Relaxed point defects in RbBa7Zr8O24 (Pm-3m)

Each is one defect in a periodic cell, named by the atoms that it adds and removes. Nearby atoms may have rearranged, and its site needn't be the most stable one. Unless it was free, the lattice is the bulk crystal's, which may come from another functional.

One O vacancy (Ba14O47Rb2Zr16), relaxed in r2SCAN:
79
Lattice="8.4138 8.4138 0 8.4138 0 8.4138 -16.8276 -16.8276 -16.8276" pbc="T T T"
O -10.71 -12.683 -14.722
O -10.71 -14.722 -12.683
O -6.118 -6.308 -12.683
Ba -8.367 -12.58 -12.58
O -10.509 -10.537 -12.623
O -6.322 -10.517 -12.621
Ba -4.207 -8.48 -12.55
O -8.416 -10.561 -10.561
O -6.272 -8.412 -10.569
O -10.509 -12.623 -10.537
O -6.322 -12.621 -10.517
Zr -10.511 -10.511 -10.511
Zr -6.322 -10.503 -10.503
Zr -6.304 -6.316 -10.511
O -4.207 -6.299 -10.459
Zr -2.11 -6.316 -10.511
Ba -4.207 -12.55 -8.48
Ba -0.056 -4.146 -8.452
O -6.272 -10.569 -8.412
Rb -8.398 -8.43 -8.43
Ba -4.207 -8.417 -8.417
O -2.13 -6.26 -8.415
O -2.141 -2.158 -8.414
O -6.118 -12.683 -6.308
Zr -6.304 -10.511 -6.316
O -4.207 -10.459 -6.299
Zr -2.11 -10.511 -6.316
O -2.13 -8.415 -6.26
Zr -6.269 -6.315 -6.315
O -4.207 -6.306 -6.306
Zr -2.144 -6.315 -6.315
O -0.008 -6.264 -6.264
Zr 1.922 -6.317 -6.317
O -2.106 -4.208 -6.298
O 0.001 -2.172 -6.274
O 2.13 -0.001 -6.26
O -2.106 -6.298 -4.208
Ba -0.047 -4.166 -4.166
O -2.092 -2.103 -4.208
O 2.095 -2.123 -4.209
Ba 4.207 -0.002 -4.203
Ba -0.056 -8.452 -4.146
Ba 4.207 -4.141 -4.141
Ba 0.056 -0.038 -4.146
O -2.141 -8.414 -2.158
O 0.001 -6.274 -2.172
O 2.141 -0.001 -2.158
O 4.207 2.122 -2.189
O -2.092 -4.208 -2.103
O 2.095 -4.209 -2.123
O 0.002 -2.148 -2.148
Zr 2.098 -2.098 -2.098
O 4.207 -2.118 -2.118
Zr 2.113 2.102 -2.094
Zr 6.301 2.102 -2.094
Ba 4.207 -0.066 -0.066
O 2.13 -6.26 -0.001
Ba 4.207 -4.203 -0.002
Ba 0.056 -4.146 -0.038
O 2.141 -2.158 -0.001
Rb -0.015 -0.016 -0.016
O 6.272 6.259 0.002
O 2.333 2.122 0.051
O 6.081 2.122 0.051
O 4.207 -2.189 2.122
Zr 2.113 -2.094 2.102
Zr 6.301 -2.094 2.102
O 2.333 0.051 2.122
O 6.081 0.051 2.122
Zr 6.492 2.097 2.097
O 8.422 2.15 2.15
O 10.52 4.206 2.115
O 8.413 6.241 2.14
O 10.52 2.115 4.206
Ba 12.621 4.213 4.213
O 8.413 2.14 6.241
O 6.272 0.002 6.259
O 12.621 6.296 6.296
Zr 14.736 6.325 6.325
